Relaxed point defects in Ni2Si3 (P63/mmc)

Each is one defect in a periodic cell, named by the atoms that it adds and removes. Nearby atoms may have rearranged, and its site needn't be the most stable one. Unless it was free, the lattice is the bulk crystal's, which may come from another functional.

One interstitial H atom (HNi28Si42), relaxed in LDA with the lattice free:
71
Lattice="-7.2458 -6.2865 0 -9.0741 3.1626 0 0 0 -10.9679" pbc="T T T"
Si -9.071 -5.249 -10.301
Si -14.494 -2.084 -10.258
Si -10.869 -2.08 -10.263
Si -7.243 -2.081 -10.257
Si -3.614 -2.103 -10.256
Si -5.417 1.046 -10.258
Si -9.055 1.067 -10.271
Ni -10.852 -4.18 -9.405
Ni -7.243 -4.184 -9.422
Ni -12.682 -1.037 -9.403
Ni -9.056 -1.014 -9.408
Ni -5.423 -1.048 -9.404
Ni -1.799 -1.049 -9.408
Ni -7.224 2.1 -9.409
H -8.083 -4.811 -8.231
Si -12.668 -3.132 -8.231
Si -5.417 -3.142 -8.231
Si -9.124 -3.041 -8.231
Si -10.878 0.019 -8.231
Si -7.227 0.006 -8.231
Si -3.614 0.006 -8.231
Si -9.019 2.996 -8.231
Ni -10.852 -4.18 -7.057
Ni -12.682 -1.037 -7.059
Ni -9.056 -1.014 -7.054
Ni -5.423 -1.048 -7.059
Ni -1.799 -1.049 -7.055
Ni -7.224 2.1 -7.053
Ni -7.243 -4.184 -7.04
Si -9.071 -5.249 -6.161
Si -14.494 -2.084 -6.204
Si -10.869 -2.08 -6.2
Si -7.243 -2.081 -6.205
Si -3.614 -2.103 -6.206
Si -5.417 1.046 -6.205
Si -9.055 1.067 -6.191
Si -10.867 -4.177 -4.764
Si -7.242 -4.193 -4.756
Si -1.801 -1.058 -4.763
Si -12.685 -1.034 -4.771
Si -9.055 -1.035 -4.766
Si -5.425 -1.047 -4.77
Si -7.237 2.106 -4.768
Ni -9.059 -5.244 -3.909
Ni -14.5 -2.083 -3.92
Ni -10.87 -2.083 -3.918
Ni -7.244 -2.094 -3.921
Ni -3.617 -2.103 -3.919
Ni -9.056 1.062 -3.917
Ni -5.43 1.051 -3.919
Si -12.687 -3.136 -2.747
Si -9.06 -3.141 -2.747
Si -5.43 -3.148 -2.747
Si -10.875 0.012 -2.747
Si -7.245 0.002 -2.747
Si -3.626 -0.01 -2.747
Si -9.068 3.157 -2.747
Ni -9.059 -5.244 -1.585
Ni -14.5 -2.083 -1.574
Ni -10.87 -2.083 -1.576
Ni -7.244 -2.094 -1.574
Ni -3.617 -2.103 -1.575
Ni -9.056 1.062 -1.578
Ni -5.43 1.051 -1.576
Si -10.867 -4.177 -0.73
Si -7.242 -4.193 -0.738
Si -1.801 -1.058 -0.732
Si -12.685 -1.034 -0.723
Si -9.055 -1.035 -0.728
Si -5.425 -1.047 -0.724
Si -7.237 2.106 -0.727
